Relaxed structures: P-3m1 CaMg2N2(10-11) on F-43m ZnSe(110)

5 cells of CaMg2N2(10-11) on 5 of ZnSe(110), with [11-2-3] along [1-1-2]; the film is strained by −1.0% and −4.5% in the plane and +2.6% along its normal. The learned potential PET-MAD placed the film on the substrate, for up to three pairs of terminations. DFT then relaxed up to 6 Å on each side of the interface, with the rest of the substrate held and the rest of the film rigid, and the same atoms of each slab alone.

The interface (35 Ca, 70 Mg, 70 N, 50 Se and 50 Zn atoms), relaxed in r2SCAN+rVV10:
275
Lattice="3.9914 5.6447 0 -11.9743 11.2894 0 0 0 51.84" pbc="T T F"
Se -3.995 4.357 6.585
Se -0.003 4.356 6.585
Se -7.986 10.001 6.585
Se -3.995 10.001 6.585
Se -7.986 15.646 6.585
Zn -2 3.236 7.218
Zn 1.991 3.236 7.218
Zn -5.992 8.88 7.218
Zn -2 8.881 7.218
Zn -5.992 14.525 7.218
Zn -3.991 5.633 8.654
Zn 0.001 5.633 8.654
Zn -7.982 11.277 8.654
Zn -3.991 11.277 8.654
Zn -7.982 16.922 8.654
Se -5.988 7.052 8.755
Se -1.996 7.052 8.755
Se 1.995 7.052 8.755
Se -9.979 12.697 8.755
Se -5.988 12.697 8.755
Se -3.991 4.252 10.71
Se 0.001 4.252 10.71
Se -7.982 9.897 10.71
Se -3.991 9.897 10.71
Se -7.982 15.541 10.71
Zn -1.994 2.833 10.754
Zn 1.997 2.833 10.754
Zn -5.986 8.478 10.754
Zn -1.994 8.478 10.754
Zn -5.986 14.122 10.754
Zn 0 0 12.723
Zn -3.991 5.645 12.723
Zn 0 5.645 12.723
Se -5.987 7.056 12.723
Se -1.996 7.056 12.723
Se 1.996 7.056 12.723
Zn -7.983 11.289 12.723
Zn -3.991 11.289 12.723
Se -9.979 12.701 12.723
Se -5.987 12.701 12.723
Zn -1.996 2.822 14.719
Zn 1.996 2.822 14.719
Se -3.991 4.234 14.719
Se 0 4.234 14.719
Zn -5.987 8.467 14.719
Zn -1.996 8.467 14.719
Se -7.983 9.878 14.719
Se -3.991 9.878 14.719
Zn -5.987 14.112 14.719
Se -7.983 15.523 14.719
Zn 0 0 16.715
Zn -3.991 5.645 16.715
Zn 0 5.645 16.715
Se -5.987 7.056 16.715
Se -1.996 7.056 16.715
Se 1.996 7.056 16.715
Zn -7.983 11.289 16.715
Zn -3.991 11.289 16.715
Se -9.979 12.701 16.715
Se -5.987 12.701 16.715
Zn -1.996 2.822 18.711
Zn 1.996 2.822 18.711
Se -3.991 4.234 18.711
Se 0 4.234 18.711
Zn -5.987 8.467 18.711
Zn -1.996 8.467 18.711
Se -7.983 9.878 18.711
Se -3.991 9.878 18.711
Zn -5.987 14.112 18.711
Se -7.983 15.523 18.711
Zn -0.028 5.672 20.646
Zn -4.038 5.671 20.666
Se 1.996 7.035 20.663
Se -6.021 7.069 20.728
Se -2.023 7.064 20.709
Zn -11.94 11.307 20.652
Se -9.924 12.668 20.653
Se -5.954 12.698 20.69
Zn -7.914 11.22 20.799
Zn -3.997 11.24 20.785
Zn -2.012 2.858 22.593
Se 0.042 4.148 22.572
Se -4.039 4.192 22.648
Zn -9.831 14.073 22.611
Zn -5.757 14.133 22.645
Se -7.858 15.483 22.599
Zn -6.09 8.479 22.748
Zn -2.116 8.489 22.701
Se -4.063 9.888 22.859
Se -7.934 10.045 22.925
Zn 0.113 0.39 24.06
Zn -0.019 5.9 24.131
Zn -4.141 6.014 24.186
Se 2.001 7.079 24.579
Se -2.03 7.055 24.707
Se -5.853 12.887 24.685
Se -9.982 12.971 24.73
Se -6.143 7.058 24.762
Zn -4.304 11.01 25.164
Zn -7.837 11.78 25.351
Mg -6.582 9.574 26.725
Mg -3.274 8.624 26.847
N -4.579 10.265 26.977
Mg -9.963 10.975 26.979
Mg 2.956 6.571 27.103
Mg -0.169 7.686 27.053
N -7.878 11.219 27.247
Ca -6.141 5.891 27.52
Ca -5.449 12.743 27.547
Ca -8.751 13.928 27.578
Ca 0.104 3.662 27.716
Ca -3.001 4.783 27.706
N -1.445 9.174 27.68
N -2.259 2.417 27.776
N -11.072 12.491 27.759
N -4.001 6.975 28.041
N -7.22 8.07 28.049
N 2.316 4.727 28.089
N -0.835 5.859 28.078
N -6.489 14.859 28.063
Mg -8.499 9.56 28.63
Mg -5.292 8.371 28.698
Mg 1.062 6.218 28.796
Mg -2.098 7.343 28.766
Mg -7.744 16.365 28.804
Mg 1.172 1.684 29.735
Mg -1.2 9.611 29.699
Mg -4.366 10.723 29.729
Mg -7.619 11.848 29.666
Mg -2.015 2.824 29.769
N -2.485 11.043 30.449
N -5.682 12.142 30.362
N -8.864 13.271 30.428
N -0.086 3.129 30.476
N -3.29 4.277 30.474
Ca -7.4 7.672 30.536
Ca 2.159 4.272 30.628
Ca -1.011 5.407 30.631
Ca -4.185 6.526 30.604
Ca -6.612 14.433 30.554
N -5.085 8.887 30.679
N -8.291 9.994 30.667
N 1.261 6.561 30.835
N -1.929 7.695 30.803
N -11.511 11.055 30.835
Mg -6.382 10.313 31.415
Mg -9.568 11.423 31.447
Mg -0.791 1.262 31.478
Mg -0.003 8.051 31.471
Mg -3.166 9.175 31.454
Mg 0.081 3.485 32.525
Mg -3.112 4.614 32.525
Mg -2.314 11.388 32.525
Mg -5.507 12.517 32.525
Mg -8.7 13.646 32.525
N 2.011 3.823 33.241
N -1.183 4.952 33.241
N -4.376 6.081 33.241
N -7.569 7.21 33.241
N -6.771 13.984 33.241
Ca 1.092 6.111 33.387
Ca -2.101 7.24 33.387
Ca -5.294 8.369 33.387
Ca -8.487 9.498 33.387
Ca -7.689 16.272 33.387
N -0.624 1.626 33.536
N 0.174 8.399 33.536
N -3.019 9.528 33.536
N -6.212 10.657 33.536
N -9.405 11.786 33.536
Mg 1.306 1.965 34.25
Mg -1.888 3.094 34.25
Mg -1.089 9.868 34.25
Mg -4.282 10.997 34.25
Mg -7.476 12.126 34.25
Mg 2.165 4.183 35.319
Mg -1.029 5.312 35.319
Mg -4.222 6.441 35.319
Mg -7.415 7.57 35.319
Mg -6.617 14.343 35.319
N 0.901 5.65 36.035
N -2.292 6.779 36.035
N -5.486 7.908 36.035
N -8.679 9.037 36.035
N -7.88 15.81 36.035
Ca -0.816 1.164 36.181
Ca -0.018 7.938 36.181
Ca -3.211 9.067 36.181
Ca -6.404 10.196 36.181
Ca -9.597 11.325 36.181
N 1.459 2.323 36.33
N -1.734 3.452 36.33
N -0.935 10.226 36.33
N -4.129 11.355 36.33
N -7.322 12.484 36.33
Mg 0.196 3.792 37.044
Mg -2.997 4.92 37.044
Mg -6.191 6.05 37.044
Mg -5.392 12.823 37.044
Mg -8.585 13.952 37.044
Mg 1.055 6.009 38.113
Mg -2.138 7.138 38.113
Mg -5.332 8.267 38.113
Mg -8.525 9.396 38.113
Mg -7.726 16.17 38.113
N 2.984 6.347 38.828
N -0.209 7.476 38.828
N -3.402 8.605 38.828
N -6.595 9.734 38.828
N -9.788 10.863 38.828
Ca 1.267 1.862 38.974
Ca -1.926 2.991 38.974
Ca -1.127 9.764 38.974
Ca -4.321 10.893 38.974
Ca -7.514 12.022 38.974
N 0.35 4.15 39.124
N -2.844 5.279 39.124
N -6.037 6.407 39.124
N -5.238 13.181 39.124
N -8.432 14.31 39.124
Mg 2.279 4.489 39.838
Mg -0.914 5.618 39.838
Mg -4.107 6.747 39.838
Mg -7.3 7.876 39.838
Mg -6.502 14.649 39.838
Mg -0.838 1.054 40.901
Mg -0.04 7.828 40.901
Mg -3.233 8.957 40.901
Mg -6.426 10.086 40.901
Mg -9.619 11.215 40.901
N -2.1 2.533 41.576
N -1.301 9.307 41.576
N -4.495 10.436 41.576
N -7.688 11.565 41.576
N -10.881 12.694 41.576
Ca 0.182 3.703 41.758
Ca -3.011 4.832 41.758
Ca -6.205 5.961 41.758
Ca -5.406 12.735 41.758
Ca -8.599 13.864 41.758
N 2.455 4.854 41.913
N -0.738 5.983 41.913
N -3.931 7.112 41.913
N -7.124 8.241 41.913
N -6.326 15.015 41.913
Mg 1.184 6.297 42.659
Mg -2.009 7.426 42.659
Mg -5.202 8.555 42.659
Mg -8.396 9.684 42.659
Mg -7.597 16.458 42.659
Mg -1.913 2.917 43.61
Mg -1.115 9.691 43.61
Mg -4.308 10.82 43.61
Mg -7.501 11.949 43.61
Mg -10.694 13.078 43.61
N 0.007 3.243 44.326
N -3.187 4.372 44.326
N -2.388 11.145 44.326
N -5.581 12.274 44.326
N -8.775 13.403 44.326
Ca 2.233 4.305 44.692
Ca -0.961 5.434 44.692
Ca -4.154 6.563 44.692
N 1.397 6.712 44.723
Ca -7.347 7.692 44.692
N -1.796 7.841 44.723
N -4.99 8.969 44.723
N -8.183 10.098 44.723
N -11.376 11.227 44.723
Ca -6.549 14.465 44.692
Mg -0.658 1.434 45.31
Mg 0.14 8.207 45.31
Mg -3.053 9.336 45.31
Mg -6.246 10.465 45.31
Mg -9.439 11.594 45.31

The strained slab of P-3m1 CaMg2N2(10-11) alone (35 Ca, 70 Mg and 70 N atoms), relaxed in r2SCAN+rVV10:
175
Lattice="3.9914 5.6447 0 -11.9743 11.2894 0 0 0 32" pbc="T T F"
Mg 3.026 6.54 6.881
Mg -0.167 7.669 6.881
Mg -3.36 8.798 6.881
Mg -6.553 9.927 6.881
Mg -9.746 11.056 6.881
N -2.221 2.394 7.458
Ca 0.145 3.672 7.495
Ca -3.047 4.802 7.492
Ca -6.24 5.931 7.492
N -1.423 9.168 7.458
N -4.616 10.297 7.458
N -7.809 11.426 7.458
N -11.002 12.554 7.458
Ca -5.442 12.705 7.492
Ca -8.635 13.834 7.492
N 2.365 4.734 7.852
N -0.829 5.863 7.852
N -4.022 6.992 7.851
N -7.215 8.121 7.851
N -6.417 14.895 7.851
Mg 1.09 6.186 8.566
Mg -2.103 7.316 8.566
Mg -5.296 8.444 8.566
Mg -8.489 9.573 8.566
Mg -7.691 16.347 8.566
Mg 1.192 1.686 9.523
Mg -2.002 2.815 9.523
Mg -1.203 9.589 9.523
Mg -4.396 10.718 9.523
Mg -7.589 11.847 9.522
N -0.077 3.137 10.253
N -3.27 4.266 10.254
N -2.472 11.04 10.254
N -5.665 12.168 10.254
N -8.858 13.297 10.254
Ca 2.191 4.276 10.432
Ca -1.002 5.405 10.431
Ca -4.196 6.534 10.432
Ca -7.389 7.663 10.432
Ca -6.59 14.437 10.432
N 1.281 6.574 10.595
N -1.912 7.703 10.595
N -5.105 8.832 10.595
N -8.299 9.96 10.595
N -11.491 11.089 10.595
Mg -0.779 1.276 11.275
Mg 0.019 8.05 11.275
Mg -3.174 9.179 11.275
Mg -6.367 10.307 11.274
Mg -9.56 11.436 11.275
Mg 0.092 3.488 12.343
Mg -3.101 4.617 12.343
Mg -2.303 11.39 12.343
Mg -5.496 12.519 12.343
Mg -8.689 13.648 12.343
N 2.022 3.826 13.059
N -1.171 4.955 13.059
N -4.365 6.084 13.059
N -7.558 7.213 13.059
N -6.759 13.986 13.059
Ca 1.103 6.114 13.205
Ca -2.09 7.243 13.205
Ca -5.283 8.372 13.205
Ca -8.476 9.501 13.205
Ca -7.678 16.274 13.205
N -0.613 1.628 13.354
N 0.185 8.402 13.354
N -3.008 9.531 13.354
N -6.201 10.66 13.354
N -9.394 11.789 13.354
Mg 1.317 1.968 14.069
Mg -1.877 3.096 14.069
Mg -1.078 9.87 14.069
Mg -4.271 10.999 14.069
Mg -7.465 12.128 14.069
Mg 2.176 4.185 15.137
Mg -1.018 5.314 15.137
Mg -4.211 6.443 15.137
Mg -7.404 7.572 15.137
Mg -6.606 14.346 15.137
N 0.912 5.652 15.853
N -2.281 6.781 15.853
N -5.474 7.91 15.853
N -8.668 9.039 15.853
N -7.869 15.813 15.853
Ca -0.805 1.167 15.999
Ca -0.007 7.94 15.999
Ca -3.2 9.069 15.999
Ca -6.393 10.198 15.999
Ca -9.586 11.327 15.999
N 1.47 2.326 16.148
N -1.723 3.454 16.148
N -0.924 10.228 16.148
N -4.118 11.357 16.148
N -7.311 12.486 16.148
Mg 0.207 3.794 16.863
Mg -2.986 4.923 16.863
Mg -6.18 6.052 16.863
Mg -5.381 12.825 16.863
Mg -8.574 13.955 16.863
Mg 1.066 6.012 17.931
Mg -2.127 7.141 17.931
Mg -5.321 8.27 17.931
Mg -8.514 9.398 17.931
Mg -7.715 16.172 17.931
N 2.995 6.35 18.647
N -0.198 7.479 18.647
N -3.391 8.608 18.647
N -6.584 9.736 18.647
N -9.777 10.865 18.647
Ca 1.278 1.864 18.793
Ca -1.915 2.993 18.793
Ca -1.116 9.767 18.793
Ca -4.309 10.896 18.793
Ca -7.503 12.024 18.793
N 0.361 4.152 18.942
N -2.833 5.281 18.942
N -6.026 6.41 18.942
N -5.227 13.184 18.942
N -8.421 14.312 18.942
Mg 2.29 4.491 19.656
Mg -0.903 5.62 19.656
Mg -4.096 6.749 19.656
Mg -7.289 7.878 19.656
Mg -6.491 14.652 19.656
Mg -0.827 1.057 20.719
Mg -0.029 7.83 20.719
Mg -3.222 8.959 20.719
Mg -6.415 10.088 20.719
Mg -9.608 11.217 20.719
N -2.089 2.535 21.394
N -1.29 9.309 21.394
N -4.484 10.438 21.394
N -7.677 11.567 21.394
N -10.87 12.696 21.394
Ca 0.193 3.705 21.576
Ca -3 4.834 21.576
Ca -6.194 5.963 21.576
Ca -5.395 12.737 21.576
Ca -8.588 13.866 21.576
N 2.466 4.857 21.731
N -0.727 5.986 21.731
N -3.92 7.115 21.731
N -7.113 8.244 21.731
N -6.315 15.017 21.731
Mg 1.195 6.3 22.477
Mg -1.998 7.428 22.477
Mg -5.191 8.557 22.477
Mg -8.385 9.686 22.477
Mg -7.586 16.46 22.477
Mg -1.902 2.92 23.428
Mg -1.104 9.693 23.428
Mg -4.297 10.822 23.428
Mg -7.49 11.951 23.428
Mg -10.683 13.08 23.428
N 0.018 3.245 24.144
N -3.176 4.374 24.144
N -2.377 11.148 24.144
N -5.57 12.277 24.144
N -8.764 13.406 24.144
Ca 2.244 4.307 24.51
Ca -0.95 5.436 24.51
Ca -4.143 6.565 24.51
N 1.408 6.714 24.541
Ca -7.336 7.694 24.51
N -1.786 7.843 24.541
N -4.979 8.972 24.541
N -8.172 10.101 24.541
N -11.365 11.23 24.541
Ca -6.538 14.468 24.51
Mg -0.647 1.436 25.129
Mg 0.151 8.21 25.129
Mg -3.042 9.339 25.129
Mg -6.235 10.468 25.129
Mg -9.428 11.597 25.129
